Relaxed structures from a DFT study of an adlayer of CHC on Si-terminated PtSi(011) (axes b < a < c)

They can include metastable forms and reference structures, such as a clean host or a free molecule. Learned potentials proposed many of the starting structures, and made any amorphous part.

A slab (36 C, 18 H, 48 Pt and 48 Si atoms), relaxed in rev-vdW-DF2 with the first 48 atoms held:
150
Lattice="13.2958 0 0 -5.9615 11.8844 0 0 0 27.5" pbc="T T F"
Si 6.135 1.099 6
Si 12.101 1.52 6
Si 1.321 4.07 6
Si 7.286 4.491 6
Si -3.494 7.041 6
Si 2.472 7.462 6
Si 4.988 10.012 6
Si -2.342 10.433 6
Pt 3.877 0.831 6.859
Pt 8.06 2.352 6.859
Pt -0.938 3.802 6.859
Pt 3.245 5.323 6.859
Pt 7.544 6.773 6.859
Pt -1.569 8.294 6.859
Pt 2.729 9.744 6.859
Pt 6.912 11.265 6.859
Pt 10.164 0.376 7.21
Pt 1.167 1.826 7.21
Pt 5.35 3.347 7.21
Pt 9.648 4.797 7.21
Pt 0.535 6.318 7.21
Pt 4.834 7.768 7.21
Pt -4.279 9.289 7.21
Pt 0.019 10.739 7.21
Si 7.906 0.108 8.069
Si 10.422 2.658 8.069
Si 3.091 3.079 8.069
Si 5.607 5.629 8.069
Si -1.723 6.051 8.069
Si 0.793 8.601 8.069
Si 6.758 9.022 8.069
Si -4.021 11.572 8.069
Si 4.608 0.151 9.099
Si 7.124 2.701 9.099
Si -0.206 3.122 9.099
Si 2.31 5.672 9.099
Si 8.275 6.093 9.099
Si -2.505 8.643 9.099
Si 3.461 9.065 9.099
Si 5.977 11.615 9.099
Pt 0.567 0.984 9.958
Pt 4.866 2.433 9.958
Pt 9.049 3.955 9.958
Pt 0.051 5.405 9.958
Pt 4.234 6.926 9.958
Pt 8.533 8.376 9.958
Pt -0.58 9.897 9.958
Pt 3.719 11.347 9.958
Pt 6.35 4.947 10.263
Pt 1.546 7.924 10.349
Pt -3.303 10.873 10.255
Pt 6.993 0.496 10.355
Pt 11.182 1.969 10.387
Pt 2.196 3.461 10.37
Pt -2.649 6.441 10.366
Pt 5.828 9.405 10.425
Si 2.943 1.234 11.061
Si 6.542 7.232 11.108
Si -1.986 4.312 11.163
Si -0.671 7.604 11.247
Si 1.653 10.238 11.167
Si 8.981 1.636 11.275
Si 4.124 4.675 11.25
Si 7.742 10.66 11.298
Si 1.036 4.751 12.13
Si 5.574 1.539 12.162
Si 8.113 4.138 12.207
Si 3.305 7.114 12.186
Si 9.151 7.516 12.166
Si -1.475 10.094 12.206
Si 4.409 10.565 12.173
Si -0.414 1.257 12.272
Pt 5.76 3.77 12.858
Pt -3.924 9.737 12.887
Pt 1.816 2.182 13.036
Pt 0.947 6.881 13.068
Pt 2.608 9.241 13.115
Pt 3.777 0.326 13.169
Pt -1.585 3.245 13.178
Pt 9.896 5.405 13.249
Pt 7.275 6.347 13.203
Pt 10.534 0.723 13.263
Pt 5.345 8.373 13.273
Pt 0.476 11.268 13.254
Pt 7.909 1.981 13.429
Pt -1.743 8.019 13.401
C 0.482 3.623 13.475
Pt 3.373 5.123 13.608
Pt 7.024 11.145 13.709
Si 3.974 2.724 14.108
Si 7.578 8.721 14.137
C 4.103 9.319 14.532
Si 9.442 3.446 14.558
Si -0.189 9.427 14.568
Si 1.358 0.626 14.715
C 0.006 4.008 14.71
C -1.93 6.199 14.716
Si 5.003 6.46 14.709
C 7.797 0.119 14.803
C 6.756 0.891 14.947
Si -0.156 5.825 14.945
C -2.98 6.924 14.917
C 1.351 8.4 14.872
C 6.546 5.388 15.03
C 10.917 2.349 15.065
C -3.136 11.376 15.056
Si 3.561 11.73 15.319
C 2.658 4.988 15.467
H 5.964 1.219 15.611
H 0.073 3.342 15.573
H 9.558 7.279 15.604
C 4.066 9.998 15.654
C 6.723 11.121 15.685
C 4.268 2.428 15.893
C 1.877 8.02 15.936
C 7.816 8.341 15.915
C 6.666 4.602 15.979
C -3.024 10.574 15.993
C 11.484 2.031 16.124
C 9.189 4.154 16.248
C -0.451 10.042 16.291
C 1.199 1.419 16.375
C 4.765 6.995 16.462
H 4.763 9.802 16.474
C 2.3 4.864 16.63
C -0.142 6.338 16.724
H 6.625 3.89 16.779
H 2.417 7.651 16.787
H -3.037 9.839 16.773
C 6.622 11.079 16.904
C 9.436 0.595 17.011
H 12.017 1.701 16.992
C 4.468 2.145 17.061
C 7.946 7.989 17.075
C 9.37 4.679 17.335
C -0.305 10.497 17.413
C 1.231 1.947 17.471
H 1.98 4.78 17.645
C 4.718 7.307 17.638
C -0.365 6.689 17.87
H 6.513 11.053 17.969
C 9.213 0.981 18.145
H 4.606 1.895 18.094
H 8.02 7.681 18.097
H 9.513 5.146 18.288
H 1.249 2.425 18.429
H -0.188 10.902 18.398
H 4.667 7.593 18.669
H -0.521 7.019 18.877
H 9.042 1.358 19.133

A slab (36 C, 18 H, 48 Pt and 48 Si atoms), relaxed in rev-vdW-DF2 with the first 48 atoms held:
150
Lattice="13.2958 0 0 -5.9615 11.8844 0 0 0 27.5" pbc="T T F"
Si 6.135 1.099 6
Si 12.101 1.52 6
Si 1.321 4.07 6
Si 7.286 4.491 6
Si -3.494 7.041 6
Si 2.472 7.462 6
Si 4.988 10.012 6
Si -2.342 10.433 6
Pt 3.877 0.831 6.859
Pt 8.06 2.352 6.859
Pt -0.938 3.802 6.859
Pt 3.245 5.323 6.859
Pt 7.544 6.773 6.859
Pt -1.569 8.294 6.859
Pt 2.729 9.744 6.859
Pt 6.912 11.265 6.859
Pt 10.164 0.376 7.21
Pt 1.167 1.826 7.21
Pt 5.35 3.347 7.21
Pt 9.648 4.797 7.21
Pt 0.535 6.318 7.21
Pt 4.834 7.768 7.21
Pt -4.279 9.289 7.21
Pt 0.019 10.739 7.21
Si 7.906 0.108 8.069
Si 10.422 2.658 8.069
Si 3.091 3.079 8.069
Si 5.607 5.629 8.069
Si -1.723 6.051 8.069
Si 0.793 8.601 8.069
Si 6.758 9.022 8.069
Si -4.021 11.572 8.069
Si 4.608 0.151 9.099
Si 7.124 2.701 9.099
Si -0.206 3.122 9.099
Si 2.31 5.672 9.099
Si 8.275 6.093 9.099
Si -2.505 8.643 9.099
Si 3.461 9.065 9.099
Si 5.977 11.615 9.099
Pt 0.567 0.984 9.958
Pt 4.866 2.433 9.958
Pt 9.049 3.955 9.958
Pt 0.051 5.405 9.958
Pt 4.234 6.926 9.958
Pt 8.533 8.376 9.958
Pt -0.58 9.897 9.958
Pt 3.719 11.347 9.958
Pt 6.952 0.482 10.193
Pt 6.335 4.944 10.238
Pt 11.193 1.953 10.338
Pt -3.308 10.864 10.254
Pt 2.166 3.459 10.377
Pt -2.674 6.431 10.361
Pt 1.537 7.894 10.413
Pt 5.846 9.397 10.368
Si 2.946 1.241 11.046
Si 8.932 1.664 11.128
Si -2.025 4.292 11.089
Si 6.595 7.197 11.088
Si 1.814 10.231 11.069
Si 4.103 4.698 11.242
Si -0.685 7.547 11.266
Si 7.76 10.64 11.261
Si 5.621 1.593 12.154
Si 0.93 4.715 12.213
Si 9.227 7.395 12.214
Si -1.598 9.966 12.199
Si 4.716 10.697 12.165
Si -0.455 1.335 12.279
Si 8.248 4.096 12.333
Si 3.235 7.156 12.288
Pt 0.351 11.253 12.678
Pt 5.755 3.821 12.862
Pt -3.941 9.675 12.887
Pt 3.773 0.322 13.089
Pt 10.473 0.919 13.098
Pt 1.8 2.13 13.062
Pt 11.587 3.355 13.144
Pt 5.394 8.211 13.092
Pt 2.088 9.118 13.121
Pt 7.851 1.864 13.175
Pt 7.331 6.285 13.181
Pt 0.834 6.778 13.35
Pt -1.773 7.87 13.408
C 0.33 3.459 13.454
C 4.084 9.685 13.545
Pt 3.265 5.074 13.568
Pt 7.025 11.143 13.579
Pt 9.733 5.199 13.861
Si 3.989 2.682 14.067
Si 7.559 8.638 14.126
Si 1.37 0.516 14.736
C -0.169 3.774 14.719
Si 4.735 6.604 14.678
Si 0.141 8.942 14.689
C 3.368 10.053 14.683
C 0.292 10.802 14.658
C 6.405 5.556 14.925
C -1.95 6.135 14.962
Si 9.352 0.007 15.054
C -2.94 6.957 15.129
C -3.166 11.284 15.086
C 7.683 0.926 15.187
Si -0.203 5.565 15.157
C 7.677 2.337 15.36
H -0.149 3.035 15.523
Si 9.113 3.6 15.534
C 2.755 4.784 15.485
C 6.454 11.09 15.495
C 0.757 11.735 15.54
H 6.712 2.776 15.634
H 3.362 9.391 15.554
C 4.404 2.235 15.781
H -3.579 7.525 15.797
C -2.438 10.618 15.828
C 7.768 8.403 15.921
C 6.105 5.26 16.096
C 10.548 2.714 16.204
C 4.215 7.336 16.273
C 1.19 1.248 16.408
C 0.14 8.64 16.506
H -1.815 10.028 16.479
H 0.669 11.54 16.62
C 2.581 4.643 16.686
C 6.207 10.918 16.677
C 4.708 1.836 16.891
C 11.386 2.175 16.904
C 3.574 11.81 16.907
C -0.122 5.602 16.998
C 8.69 4.568 17.056
H 5.754 4.963 17.066
C 7.95 8.23 17.113
C 3.934 7.92 17.303
H 12.151 1.647 17.434
C 1.287 1.74 17.517
H 2.389 4.544 17.732
C 0.197 8.732 17.721
H 5.97 10.749 17.705
H 4.968 1.482 17.869
C 8.557 5.114 18.137
C 3.313 11.7 18.095
C -0.378 5.396 18.171
H 8.092 8.106 18.166
H 3.655 8.47 18.179
H 1.343 2.195 18.484
H 0.255 8.723 18.79
H 8.428 5.585 19.09
H -0.599 5.239 19.207
H 3.14 11.641 19.15

A slab (40 C, 20 H, 48 Pt and 48 Si atoms), relaxed in rev-vdW-DF2 with the first 48 atoms held:
156
Lattice="13.2958 0 0 -5.9615 11.8844 0 0 0 27.5" pbc="T T F"
Si 6.135 1.099 6
Si 12.101 1.52 6
Si 1.321 4.07 6
Si 7.286 4.491 6
Si -3.494 7.041 6
Si 2.472 7.462 6
Si 4.988 10.012 6
Si -2.342 10.433 6
Pt 3.877 0.831 6.859
Pt 8.06 2.352 6.859
Pt -0.938 3.802 6.859
Pt 3.245 5.323 6.859
Pt 7.544 6.773 6.859
Pt -1.569 8.294 6.859
Pt 2.729 9.744 6.859
Pt 6.912 11.265 6.859
Pt 10.164 0.376 7.21
Pt 1.167 1.826 7.21
Pt 5.35 3.347 7.21
Pt 9.648 4.797 7.21
Pt 0.535 6.318 7.21
Pt 4.834 7.768 7.21
Pt -4.279 9.289 7.21
Pt 0.019 10.739 7.21
Si 7.906 0.108 8.069
Si 10.422 2.658 8.069
Si 3.091 3.079 8.069
Si 5.607 5.629 8.069
Si -1.723 6.051 8.069
Si 0.793 8.601 8.069
Si 6.758 9.022 8.069
Si -4.021 11.572 8.069
Si 4.608 0.151 9.099
Si 7.124 2.701 9.099
Si -0.206 3.122 9.099
Si 2.31 5.672 9.099
Si 8.275 6.093 9.099
Si -2.505 8.643 9.099
Si 3.461 9.065 9.099
Si 5.977 11.615 9.099
Pt 0.567 0.984 9.958
Pt 4.866 2.433 9.958
Pt 9.049 3.955 9.958
Pt 0.051 5.405 9.958
Pt 4.234 6.926 9.958
Pt 8.533 8.376 9.958
Pt -0.58 9.897 9.958
Pt 3.719 11.347 9.958
Pt 6.426 5.028 10.161
Pt 6.933 0.427 10.252
Pt 11.126 2.028 10.341
Pt 2.175 3.451 10.265
Pt -2.651 6.387 10.321
Pt 1.548 7.976 10.273
Pt 5.782 9.323 10.298
Pt -3.262 10.933 10.351
Si 8.849 1.643 11.139
Si 4.159 4.644 11.057
Si -0.706 7.644 11.228
Si 7.768 10.548 11.189
Si 3.028 1.247 11.324
Si -1.915 4.269 11.338
Si 6.617 7.174 11.298
Si 1.618 10.22 11.317
Si 12.576 1.01 12.126
Si 0.666 4.506 12.123
Si 9.107 7.441 12.119
Si 4.088 10.253 12.167
Si 8.335 4.128 12.275
Si -1.669 10.154 12.271
Si 3.432 6.774 12.423
Pt 5.946 3.896 12.532
Pt 1.211 2.209 12.586
Si 4.877 1.77 12.952
Pt 1.148 7.245 12.953
Pt 5.234 8.245 13.026
Pt 0.084 11.572 12.994
Pt 10.46 1.607 13.066
Pt 10.121 5.486 13.097
Pt -3.819 10.919 13.22
Pt 7.748 2.011 13.304
Pt 3.384 4.404 13.32
C -3.508 8.675 13.331
Pt 6.683 10.82 13.324
Pt -1.533 7.965 13.441
C 4.711 11.414 13.452
C 1.558 5.229 13.601
Pt 7.302 6.31 13.558
Pt 2.082 9.759 13.619
Pt -1.099 3.62 13.661
C 6.046 2.627 14.186
C 0.431 2.506 14.448
C -4.249 9.105 14.443
Pt 3.021 1.602 14.457
Si 7.235 8.536 14.521
Si 8.174 0.056 14.619
C 10.044 0.092 14.597
C 4.13 8.755 14.602
C 5.022 0.014 14.665
Si -0.972 5.767 14.688
C 0.931 5.801 14.708
C 9.101 5.99 14.86
Si 0.482 8.656 14.917
Si 1.35 0.002 15.325
Si 10.836 2.624 15.287
H -3.743 9.246 15.407
H 10.604 0.118 15.541
C 1.001 1.897 15.509
C 5.81 3.248 15.479
Si 6.274 5.136 15.48
C -1.238 8.952 15.546
C 3.417 9.297 15.472
C 6.92 11.238 15.455
Si 3.941 3.599 15.559
H 1.508 5.97 15.625
C 4.403 0.476 15.676
C 4.487 5.674 15.789
C 9.284 3.016 16.121
C 9.232 6.301 16.051
H 6.196 2.674 16.332
C 6.792 8.367 16.29
C 3.743 6.462 16.379
H 3.079 9.598 16.448
C 6.184 11.101 16.445
C 1.679 11.822 16.38
H 0.88 2.243 16.541
C -1.361 5.629 16.481
C -2.047 8.918 16.474
C 1.01 8.139 16.627
H 4.335 0.397 16.752
C 11.649 2.061 16.848
H 3.002 7.072 16.864
C 8.482 2.895 17.031
C -4.012 11.405 17.013
H 9.243 6.505 17.1
C 3.226 3.462 17.247
C 6.788 5.295 17.273
H -2.741 8.926 17.29
H 5.564 10.944 17.304
C 6.437 8.186 17.44
C 1.339 11.633 17.535
C -1.398 5.4 17.677
H 7.756 2.812 17.809
C 1.208 7.968 17.819
C 12.081 1.878 17.972
C -3.749 11.214 18.186
C 2.722 3.311 18.346
H 6.124 8.001 18.447
C 6.955 5.214 18.478
H 1.019 11.468 18.544
H -1.477 5.18 18.723
H -0.794 1.671 18.935
H 1.37 7.775 18.86
H -3.5 11.031 19.213
H 2.283 3.188 19.315
H 7.129 5.167 19.534

A slab (40 C, 20 H, 48 Pt and 48 Si atoms), relaxed in rev-vdW-DF2 with the first 48 atoms held:
156
Lattice="13.2958 0 0 -5.9615 11.8844 0 0 0 27.5" pbc="T T F"
Si 6.135 1.099 6
Si 12.101 1.52 6
Si 1.321 4.07 6
Si 7.286 4.491 6
Si -3.494 7.041 6
Si 2.472 7.462 6
Si 4.988 10.012 6
Si -2.342 10.433 6
Pt 3.877 0.831 6.859
Pt 8.06 2.352 6.859
Pt -0.938 3.802 6.859
Pt 3.245 5.323 6.859
Pt 7.544 6.773 6.859
Pt -1.569 8.294 6.859
Pt 2.729 9.744 6.859
Pt 6.912 11.265 6.859
Pt 10.164 0.376 7.21
Pt 1.167 1.826 7.21
Pt 5.35 3.347 7.21
Pt 9.648 4.797 7.21
Pt 0.535 6.318 7.21
Pt 4.834 7.768 7.21
Pt -4.279 9.289 7.21
Pt 0.019 10.739 7.21
Si 7.906 0.108 8.069
Si 10.422 2.658 8.069
Si 3.091 3.079 8.069
Si 5.607 5.629 8.069
Si -1.723 6.051 8.069
Si 0.793 8.601 8.069
Si 6.758 9.022 8.069
Si -4.021 11.572 8.069
Si 4.608 0.151 9.099
Si 7.124 2.701 9.099
Si -0.206 3.122 9.099
Si 2.31 5.672 9.099
Si 8.275 6.093 9.099
Si -2.505 8.643 9.099
Si 3.461 9.065 9.099
Si 5.977 11.615 9.099
Pt 0.567 0.984 9.958
Pt 4.866 2.433 9.958
Pt 9.049 3.955 9.958
Pt 0.051 5.405 9.958
Pt 4.234 6.926 9.958
Pt 8.533 8.376 9.958
Pt -0.58 9.897 9.958
Pt 3.719 11.347 9.958
Pt 6.946 0.427 10.309
Pt 11.176 2.033 10.297
Pt 6.344 4.992 10.349
Pt -2.68 6.37 10.284
Pt 1.541 7.977 10.348
Pt -3.274 10.945 10.264
Pt 2.16 3.381 10.352
Pt 5.864 9.423 10.385
Si 8.866 1.703 11.192
Si 4.104 4.612 11.242
Si -0.717 7.551 11.195
Si 1.85 10.224 11.234
Si -1.974 4.282 11.296
Si 6.639 7.22 11.275
Si 7.764 10.658 11.349
Si 2.744 1.197 11.545
Si 5.101 1.278 12.063
Si 0.58 4.459 12.122
Si 9.179 7.594 12.126
Si 8.155 4.205 12.204
Si 3.126 7.134 12.212
Si -1.364 9.97 12.175
Si 4.501 10.47 12.198
Si -0.454 1.194 12.291
Pt -3.644 9.862 12.793
Pt 10.54 1.453 12.939
Pt 5.091 8.223 12.878
Pt 9.912 5.521 13.01
Pt 0.356 11.333 12.963
Pt 0.899 7.612 13.091
Pt 1.376 2.45 13.183
Pt 6.005 4.303 13.204
Pt 7.791 1.984 13.339
C 1.358 5.531 13.406
Pt -1.878 7.911 13.432
C 5.745 2.255 13.465
Pt 3.367 5.08 13.452
Pt 2.583 9.676 13.476
Pt -1.319 3.753 13.566
Pt 7.385 6.778 13.625
C 5.372 11.362 13.604
Pt 7.427 11.112 13.774
Pt 2.824 0.324 14.188
C 0.66 6.009 14.538
C -3.146 8.901 14.548
Si 2.663 11.814 14.466
C 10.504 0.027 14.617
C 5.112 2.797 14.599
Si -1.208 5.938 14.615
C -0.704 11.532 14.599
C 4.37 8.738 14.688
Si 3.254 2.619 14.8
Si 7.572 8.829 14.845
C 0.249 3.029 14.918
C 8.917 5.907 14.888
Si 10.352 2.838 15.005
Si 6.007 5.687 15.175
Si 1.216 8.679 15.254
C 8.55 2.822 15.393
C 4.476 0.013 15.526
H 5.68 2.86 15.535
C 4.216 5.826 15.469
H 1.168 6.151 15.493
H 10.959 0.29 15.582
C -3.875 9.113 15.71
C 3.139 5.263 15.763
C 4.377 9.153 15.852
Si -4.088 11.005 15.947
C 7.377 11.502 15.862
C 9.12 5.731 16.096
C 0.334 3.076 16.151
C -0.26 9.114 16.235
C 2.109 11.606 16.22
C 7.712 2.532 16.256
H 2.284 4.966 16.342
C -1.433 5.901 16.442
C 6.871 8.531 16.545
H 4.446 0.177 16.596
C 3.117 2.68 16.641
H -3.658 8.487 16.59
C 2.023 7.931 16.745
C 10.838 2.515 16.771
H 4.255 9.558 16.834
C 6.408 5.129 16.891
C 6.701 11.747 16.872
H 6.985 2.237 16.984
H 9.242 5.554 17.142
H 0.335 3.103 17.219
C -1.045 9.204 17.162
C 1.814 11.31 17.367
C -1.279 5.923 17.651
C 6.717 8.227 17.718
C -3.607 11.246 17.723
H 12.122 0.099 17.767
C 2.398 7.488 17.817
C 3.235 2.654 17.855
H -1.787 9.331 17.924
C 10.929 2.461 17.986
C 6.45 4.813 18.067
H 1.519 11.004 18.35
H -1.173 5.955 18.717
H 2.794 7.066 18.719
H 6.514 7.931 18.727
H 3.297 2.62 18.923
C -3.341 11.31 18.909
H 11.037 2.412 19.051
H 6.54 4.516 19.092
H -3.112 11.381 19.954

A slab (48 Pt and 48 Si atoms), relaxed in rev-vdW-DF2 with the first 48 atoms held:
96
Lattice="13.2958 0 0 -5.9615 11.8844 0 0 0 27.5" pbc="T T F"
Si 6.135 1.099 6
Si 12.101 1.52 6
Si 1.321 4.07 6
Si 7.286 4.491 6
Si -3.494 7.041 6
Si 2.472 7.462 6
Si 4.988 10.012 6
Si -2.342 10.433 6
Pt 3.877 0.831 6.859
Pt 8.06 2.352 6.859
Pt -0.938 3.802 6.859
Pt 3.245 5.323 6.859
Pt 7.544 6.773 6.859
Pt -1.569 8.294 6.859
Pt 2.729 9.744 6.859
Pt 6.912 11.265 6.859
Pt 10.164 0.376 7.21
Pt 1.167 1.826 7.21
Pt 5.35 3.347 7.21
Pt 9.648 4.797 7.21
Pt 0.535 6.318 7.21
Pt 4.834 7.768 7.21
Pt -4.279 9.289 7.21
Pt 0.019 10.739 7.21
Si 7.906 0.108 8.069
Si 10.422 2.658 8.069
Si 3.091 3.079 8.069
Si 5.607 5.629 8.069
Si -1.723 6.051 8.069
Si 0.793 8.601 8.069
Si 6.758 9.022 8.069
Si -4.021 11.572 8.069
Si 4.608 0.151 9.099
Si 7.124 2.701 9.099
Si -0.206 3.122 9.099
Si 2.31 5.672 9.099
Si 8.275 6.093 9.099
Si -2.505 8.643 9.099
Si 3.461 9.065 9.099
Si 5.977 11.615 9.099
Pt 0.567 0.984 9.958
Pt 4.866 2.433 9.958
Pt 9.049 3.955 9.958
Pt 0.051 5.405 9.958
Pt 4.234 6.926 9.958
Pt 8.533 8.376 9.958
Pt -0.58 9.897 9.958
Pt 3.719 11.347 9.958
Pt 6.953 0.474 10.267
Pt 11.176 1.971 10.267
Pt 2.139 3.445 10.267
Pt 6.362 4.941 10.266
Pt -2.675 6.416 10.267
Pt 1.547 7.913 10.267
Pt 5.805 9.387 10.268
Pt -3.268 10.883 10.267
Si 2.845 1.302 11.121
Si 8.944 1.641 11.12
Si -1.97 4.273 11.121
Si 4.13 4.612 11.12
Si 6.512 7.245 11.118
Si -0.684 7.582 11.122
Si 1.698 10.215 11.12
Si 7.796 10.555 11.12
Si -0.434 1.228 12.288
Si 5.535 1.645 12.287
Si 8.048 4.198 12.289
Si 0.72 4.618 12.287
Si 3.233 7.17 12.288
Si 9.203 7.588 12.287
Si -1.581 10.14 12.288
Si 4.389 10.559 12.288
Pt 10.536 0.985 13.046
Pt 1.547 2.431 13.048
Pt 5.721 3.955 13.045
Pt 10.029 5.4 13.048
Pt 0.907 6.928 13.047
Pt -3.907 9.897 13.046
Pt 0.401 11.342 13.046
Pt 5.215 8.372 13.05
Pt 3.578 0.428 13.198
Pt 7.837 1.904 13.199
Pt -1.235 3.4 13.197
Pt 3.022 4.875 13.199
Pt 7.246 6.37 13.195
Pt -1.792 7.846 13.2
Pt 2.433 9.343 13.198
Pt 6.691 10.819 13.2
Si 1.299 0.174 14.163
Si 3.817 2.72 14.161
Si 9.78 3.143 14.163
Si -0.997 5.691 14.164
Si 4.966 6.112 14.163
Si 7.484 8.662 14.162
Si 0.151 9.085 14.162
Si 2.671 11.634 14.162
